Relaxed point defects in GeSi2 (I41/amd)

Each is one defect in a periodic cell, named by the atoms that it adds and removes. Nearby atoms may have rearranged, and its site needn't be the most stable one. Unless it was free, the lattice is the bulk crystal's, which may come from another functional.

One interstitial Si atom (Ge18Si37, charge +1, atomic moments summing to 0.4 μB), relaxed in r2SCAN:
55
Lattice="-5.8454 -5.8454 -8.2637 -5.8454 5.8454 -8.2637 5.8454 -5.8454 -8.2637" pbc="T T T"
Ge -5.84 -3.9 -20.661
Si -1.949 -9.736 -19.262
Si -1.95 -5.854 -19.262
Si -1.949 -1.951 -19.252
Si -9.672 -1.946 -19.276
Si -5.92 -1.947 -19.276
Si -3.908 -5.884 -17.963
Si -3.974 -1.951 -17.946
Si -7.796 -1.948 -17.9
Ge 0.006 -7.796 -16.512
Ge -3.971 -3.961 -16.523
Si -1.954 -1.956 -16.54
Si -1.95 -7.795 -15.141
Si -1.951 -3.96 -15.144
Si -5.895 -3.915 -15.112
Si -9.696 0.017 -15.112
Si -5.889 0.014 -15.111
Si -1.947 0.054 -15.148
Si -1.947 -9.713 -13.766
Si -1.952 -5.882 -13.761
Si -5.86 -1.951 -13.806
Si -1.949 -1.951 -13.794
Si -9.73 -1.949 -13.806
Ge -3.905 -5.841 -12.396
Ge 0.004 -5.841 -12.397
Ge -7.795 -1.95 -12.404
Ge -3.915 -1.95 -12.422
Ge 0.017 -1.949 -12.422
Ge -7.794 1.944 -12.389
Ge -3.902 1.946 -12.397
Si -3.888 -3.887 -11.007
Si -0.011 -3.888 -11.008
Si -3.887 -0.008 -11.009
Si -0.012 -0.008 -11.008
Si -5.835 -3.863 -9.699
Si -1.949 -3.884 -9.674
Si 1.939 -3.863 -9.7
Si -5.837 -0.038 -9.7
Si -1.95 -0.017 -9.674
Si -5.773 3.896 -9.681
Ge -5.772 -5.786 -8.26
Ge -1.947 -5.822 -8.266
Ge 1.878 -5.785 -8.26
Ge -1.95 -1.951 -8.251
Ge -5.778 1.884 -8.26
Ge -1.953 1.923 -8.268
Ge 1.939 -1.951 -8.248
Si -0.005 -1.95 -6.861
Si -3.896 -1.95 -6.86
Si -3.855 1.932 -6.848
Si -3.893 -3.883 -5.515
Si -0.003 -3.884 -5.515
Si -3.894 -0.015 -5.517
Si -0.006 -0.016 -5.517
Ge -1.949 0.001 -4.126

One interstitial Si atom (Ge18Si37, charge -1, atomic moments summing to 0.4 μB), loosely relaxed in r2SCAN:
55
Lattice="-5.8454 -5.8454 -8.2637 -5.8454 5.8454 -8.2637 5.8454 -5.8454 -8.2637" pbc="T T T"
Ge -5.847 -3.885 -20.631
Si -1.952 -5.856 -19.266
Si -5.842 -5.844 -19.236
Si -9.739 -1.926 -19.227
Si -5.856 -1.945 -19.214
Si -1.982 -1.937 -19.23
Si -3.887 -5.85 -17.912
Si -7.794 -1.918 -17.888
Si -3.918 -1.925 -17.888
Ge 0.006 -7.79 -16.493
Ge -7.79 -3.884 -16.503
Ge -3.898 -3.893 -16.506
Ge -0.002 -3.889 -16.495
Ge -7.717 0.006 -16.436
Ge -3.97 -0.008 -16.436
Si -1.945 -7.794 -15.111
Si -5.843 -3.89 -15.107
Si -1.948 -3.897 -15.111
Si -1.996 0.001 -15.069
Si -9.65 0.001 -14.996
Si -5.845 -0.002 -15.027
Si -1.936 -9.737 -13.775
Si 1.944 -9.724 -13.755
Si -5.844 -5.843 -13.79
Si -1.948 -5.844 -13.776
Si -1.928 -1.95 -13.781
Si -5.845 -1.965 -13.741
Si 1.952 -1.966 -13.748
Si -5.844 1.965 -13.743
Ge -3.897 -5.835 -12.396
Ge -0.001 -5.842 -12.368
Ge -7.802 -2.01 -12.362
Ge -3.862 -1.951 -12.4
Ge 0.003 -1.958 -12.367
Ge -7.81 1.975 -12.377
Ge -3.873 1.987 -12.385
Si -3.865 -3.876 -10.988
Si -3.886 0.012 -11
Si 0 -3.895 -10.947
Si 3.891 -3.95 -10.929
Si -5.825 -3.837 -9.695
Si -5.842 0.004 -9.677
Si -5.878 3.854 -9.691
Si -1.939 -3.917 -9.628
Si 1.939 -3.933 -9.616
Si -1.951 0.005 -9.647
Si 4.547 -5.818 -8.958
Ge -4.598 -5.852 -8.914
Ge -1.942 -1.951 -8.242
Ge 1.95 -1.96 -8.241
Si 0.003 -1.952 -6.843
Si -3.892 -1.947 -6.845
Si -3.896 1.956 -6.846
Si -3.899 0.003 -5.514
Ge -1.948 -0.005 -4.138

One interstitial Si atom (Ge50Si101, charge +2), relaxed in r2SCAN:
151
Lattice="-9.7423 -9.7423 -8.2637 -9.7423 9.7423 -8.2637 9.7423 -9.7423 -8.2637" pbc="T T T"
Si -7.792 -7.781 -22.057
Si -7.778 -11.691 -22.046
Si -11.69 -7.707 -22.007
Ge -5.829 -11.692 -20.651
Ge -5.842 -7.8 -20.66
Ge -9.725 -7.785 -20.641
Si -9.745 -9.735 -19.251
Si -5.847 -9.743 -19.258
Si -13.642 -5.835 -19.252
Si -9.741 -5.834 -19.251
Si -5.857 -5.848 -19.266
Si -3.896 -5.885 -17.957
Si -3.965 -1.947 -17.979
Si -3.896 -13.629 -17.934
Si -3.896 -9.75 -17.934
Si -7.791 -9.742 -17.927
Si -11.692 -5.846 -17.927
Si -7.794 -5.843 -17.924
Si -15.558 -1.948 -17.923
Si -11.691 -1.949 -17.928
Si -7.824 -1.947 -17.922
Ge -3.899 -15.571 -16.53
Ge -3.897 -11.689 -16.528
Ge -7.795 -7.793 -16.532
Ge -3.898 -7.808 -16.529
Ge -3.953 -3.951 -16.534
Ge -15.574 -3.898 -16.532
Ge -11.691 -3.897 -16.533
Ge -7.81 -3.895 -16.53
Si -1.954 -1.946 -16.52
Si -1.948 -15.559 -15.137
Si -5.847 -11.691 -15.135
Si -1.948 -11.692 -15.132
Si -9.742 -7.791 -15.134
Si -5.846 -7.795 -15.135
Si -1.948 -7.823 -15.137
Si -1.947 -3.969 -15.085
Si -13.631 -3.898 -15.126
Si -9.752 -3.897 -15.125
Si -5.884 -3.896 -15.105
Si -17.497 0.001 -15.101
Si -13.632 0 -15.127
Si -9.752 0 -15.128
Si -5.885 -0.001 -15.103
Si -1.947 0.072 -15.082
Si -5.836 -13.64 -13.809
Si -1.948 -13.626 -13.793
Si 1.938 -13.64 -13.809
Si -1.947 -9.756 -13.794
Si -9.734 -9.743 -13.808
Si -5.834 -9.742 -13.809
Si 1.937 -9.741 -13.81
Si -5.847 -5.857 -13.794
Si 1.951 -5.856 -13.793
Si -9.741 -5.847 -13.801
Si -13.636 -1.948 -13.801
Si -9.747 -1.948 -13.8
Si -5.861 -1.949 -13.784
Si -13.643 1.949 -13.802
Si -9.742 1.949 -13.802
Si -5.847 1.96 -13.795
Si -1.946 -5.931 -13.745
Si -1.945 -1.949 -13.749
Ge 3.889 -13.656 -12.414
Ge -3.898 -13.641 -12.398
Ge 0.001 -13.639 -12.396
Ge -7.783 -9.727 -12.415
Ge -3.895 -9.743 -12.399
Ge 0.001 -9.743 -12.398
Ge 3.888 -9.728 -12.418
Ge -3.912 -5.853 -12.381
Ge 0.017 -5.855 -12.377
Ge -11.69 -5.833 -12.407
Ge -7.798 -5.843 -12.397
Ge 3.903 -5.841 -12.396
Ge -11.692 -1.95 -12.398
Ge -7.81 -1.951 -12.387
Ge -3.92 -1.949 -12.38
Ge 0.027 -1.95 -12.375
Ge -11.693 1.93 -12.41
Ge -7.798 1.942 -12.4
Ge -3.913 1.957 -12.38
Si 3.81 -11.691 -11.051
Si -7.71 -11.691 -11.049
Si -3.884 -11.692 -11.005
Si -0.014 -11.69 -11.004
Si -11.692 -7.781 -11.014
Si -7.784 -7.793 -11.003
Si -3.898 -7.805 -10.99
Si 0.001 -7.806 -10.988
Si 3.887 -7.793 -11.004
Si -11.692 -3.895 -10.998
Si -7.793 -3.9 -10.995
Si -3.895 -3.904 -10.99
Si -0.002 -3.906 -10.987
Si 3.895 -3.898 -10.994
Si -11.691 -0.005 -10.998
Si -7.794 0 -10.995
Si -3.895 0.007 -10.99
Si -11.693 3.879 -11.016
Si -7.785 3.893 -11.005
Si -9.745 -7.756 -9.693
Si -5.845 -7.792 -9.662
Si -1.949 -7.791 -9.662
Si 1.949 -7.793 -9.663
Si 5.846 -7.755 -9.692
Si -9.743 -3.889 -9.673
Si -5.847 -3.896 -9.665
Si -1.949 -3.899 -9.661
Si 1.951 -3.898 -9.663
Si -9.743 -0.009 -9.67
Si -5.848 0.001 -9.665
Si -1.949 0.002 -9.661
Si -9.745 3.858 -9.695
Si -5.847 3.897 -9.662
Si -9.675 7.795 -9.71
Ge -9.686 -9.684 -8.264
Ge -5.833 -9.74 -8.269
Ge -1.951 -9.742 -8.271
Ge 1.934 -9.74 -8.269
Ge 5.788 -9.686 -8.266
Ge -9.743 -5.83 -8.269
Ge -5.846 -5.843 -8.268
Ge -1.949 -5.846 -8.264
Ge 1.947 -5.846 -8.268
Ge -9.742 -1.95 -8.267
Ge -5.847 -1.947 -8.27
Ge -1.951 -1.949 -8.268
Ge 1.947 -1.949 -8.269
Ge -9.742 1.935 -8.268
Ge -5.848 1.948 -8.268
Ge -1.95 1.95 -8.265
Ge -9.688 5.789 -8.268
Si -7.796 -5.845 -6.872
Si -3.899 -5.848 -6.87
Si 0 -5.849 -6.87
Si 3.896 -5.845 -6.872
Si -7.793 -1.949 -6.871
Si -3.899 -1.949 -6.871
Si -0.001 -1.949 -6.87
Si -7.795 1.949 -6.872
Si -3.899 1.952 -6.871
Si -7.756 5.845 -6.839
Si -3.905 -3.896 -5.545
Si 0.008 -3.897 -5.545
Si -3.906 0 -5.547
Si -3.898 3.895 -5.538
Ge -1.949 -3.922 -4.154
Ge 1.957 -3.913 -4.15
Ge -1.949 0.024 -4.156
Si -1.947 -1.949 -2.784

One interstitial Ge atom (Ge51Si100, charge +2), relaxed in r2SCAN:
151
Lattice="-9.7423 -9.7423 -8.2637 -9.7423 9.7423 -8.2637 9.7423 -9.7423 -8.2637" pbc="T T T"
Si -7.78 -7.794 -22.044
Ge -5.841 -11.688 -20.659
Ge -9.712 -7.794 -20.63
Ge -5.83 -7.794 -20.649
Si -5.846 -9.744 -19.258
Si -5.847 -5.845 -19.257
Si -13.638 -5.839 -19.247
Si -9.744 -5.837 -19.245
Si -3.896 -13.599 -17.957
Si -3.897 -1.991 -17.958
Si -7.789 -9.745 -17.925
Si -3.895 -9.734 -17.934
Si -3.895 -5.856 -17.934
Si -11.691 -5.842 -17.921
Si -7.79 -5.842 -17.924
Si -15.589 -1.947 -17.923
Si -11.69 -1.95 -17.924
Si -7.791 -1.947 -17.924
Ge -3.896 -11.676 -16.53
Ge -7.793 -7.794 -16.534
Ge -3.896 -7.796 -16.529
Ge -11.691 -3.894 -16.525
Ge -7.793 -3.894 -16.53
Ge -3.898 -3.914 -16.531
Ge -3.963 -0.063 -16.533
Si -1.949 -15.488 -15.055
Si -5.843 -11.693 -15.136
Si -1.947 -11.659 -15.136
Si -9.742 -7.795 -15.136
Si -5.846 -7.795 -15.135
Si -1.947 -7.795 -15.132
Si -13.642 -3.894 -15.133
Si -9.74 -3.893 -15.134
Si -5.844 -3.896 -15.135
Si -1.948 -3.932 -15.137
Si -1.95 -0.102 -15.058
Si -17.497 0 -15.099
Si -13.632 0 -15.124
Si -9.752 0 -15.126
Si -5.886 0.001 -15.101
Si -5.846 -13.628 -13.793
Si 1.951 -13.629 -13.791
Si -9.733 -9.744 -13.813
Si -5.831 -9.745 -13.813
Si -1.947 -9.728 -13.793
Si 1.935 -9.746 -13.813
Si -1.947 -5.862 -13.793
Si -9.732 -5.846 -13.812
Si -5.832 -5.844 -13.812
Si 1.936 -5.844 -13.812
Si -13.643 -1.95 -13.801
Si -5.847 -1.959 -13.793
Si 1.951 -1.961 -13.791
Si -9.741 -1.949 -13.801
Si -13.637 1.948 -13.799
Si -9.746 1.947 -13.798
Si -5.859 1.949 -13.781
Si -1.946 -13.538 -13.729
Si -1.947 -2.052 -13.73
Si -1.947 1.946 -13.724
Ge -3.915 -13.63 -12.373
Ge 0.021 -13.63 -12.37
Ge 3.903 -13.646 -12.396
Ge -7.781 -9.763 -12.421
Ge 3.886 -9.763 -12.422
Ge -3.896 -9.744 -12.398
Ge 0.002 -9.745 -12.398
Ge -11.69 -5.819 -12.426
Ge -7.781 -5.827 -12.42
Ge -3.897 -5.846 -12.397
Ge 0.002 -5.848 -12.396
Ge 3.886 -5.828 -12.42
Ge -3.916 -1.962 -12.374
Ge 0.021 -1.962 -12.372
Ge -11.692 -1.934 -12.408
Ge -7.797 -1.944 -12.398
Ge -11.692 1.948 -12.398
Ge -7.809 1.95 -12.385
Ge -3.926 1.946 -12.367
Si -7.69 -7.795 -11.064
Si 3.793 -7.796 -11.065
Si -7.784 -11.694 -11.003
Si -3.899 -11.679 -10.984
Si 0.003 -11.678 -10.983
Si 3.887 -11.693 -11.004
Si -3.88 -7.795 -11.004
Si -0.016 -7.797 -11.003
Si -11.692 -3.885 -11.015
Si -7.784 -3.895 -11.005
Si -3.899 -3.911 -10.984
Si 0.002 -3.912 -10.984
Si 3.887 -3.897 -11.003
Si -11.691 0.003 -10.998
Si -7.794 -0.001 -10.995
Si -3.896 -0.011 -10.983
Si -0.001 -0.01 -10.983
Si -11.692 3.893 -10.998
Si -7.792 3.9 -10.994
Si -9.642 -7.794 -9.738
Si -5.81 -7.794 -9.657
Si -1.948 -7.794 -9.663
Si 1.914 -7.796 -9.658
Si 5.747 -7.794 -9.74
Si -9.744 -3.857 -9.695
Si -5.848 -3.898 -9.661
Si -1.948 -3.897 -9.661
Si 1.95 -3.901 -9.66
Si -9.743 0.009 -9.67
Si -5.85 -0.003 -9.662
Si -1.948 -0.003 -9.658
Si -9.743 3.888 -9.673
Si -5.848 3.898 -9.662
Si -9.744 7.753 -9.696
Ge -5.832 -9.743 -8.265
Ge -1.951 -9.742 -8.268
Ge 1.934 -9.744 -8.266
Ge 7.795 -7.795 -8.26
Ge -9.681 -5.779 -8.263
Ge -5.83 -5.843 -8.267
Ge -1.947 -5.846 -8.268
Ge 1.933 -5.847 -8.266
Ge 5.782 -5.782 -8.267
Ge -1.949 -1.951 -8.264
Ge 1.951 -1.952 -8.268
Ge -9.743 -1.934 -8.269
Ge -5.849 -1.95 -8.267
Ge -5.847 1.947 -8.271
Ge -1.95 1.949 -8.267
Ge -9.742 1.95 -8.268
Ge -9.743 5.83 -8.27
Ge -5.847 5.846 -8.267
Ge -9.679 9.676 -8.266
Si -3.888 -5.846 -6.861
Si -0.008 -5.847 -6.861
Si -7.797 -1.952 -6.872
Si -3.9 -1.954 -6.872
Si 0.003 -1.954 -6.871
Si -7.793 1.947 -6.872
Si -3.9 1.947 -6.873
Si -7.797 5.846 -6.872
Si -7.753 -5.846 -6.836
Si 3.856 -5.846 -6.838
Si -3.907 -0.001 -5.55
Si -3.898 -3.896 -5.537
Si 0.002 -3.896 -5.537
Si -3.906 3.896 -5.548
Ge -1.949 -0.03 -4.164
Ge -1.948 -3.913 -4.144
Ge 1.946 -3.901 -4.134
Si -1.951 -1.963 -2.752
Si -1.947 1.947 -2.805
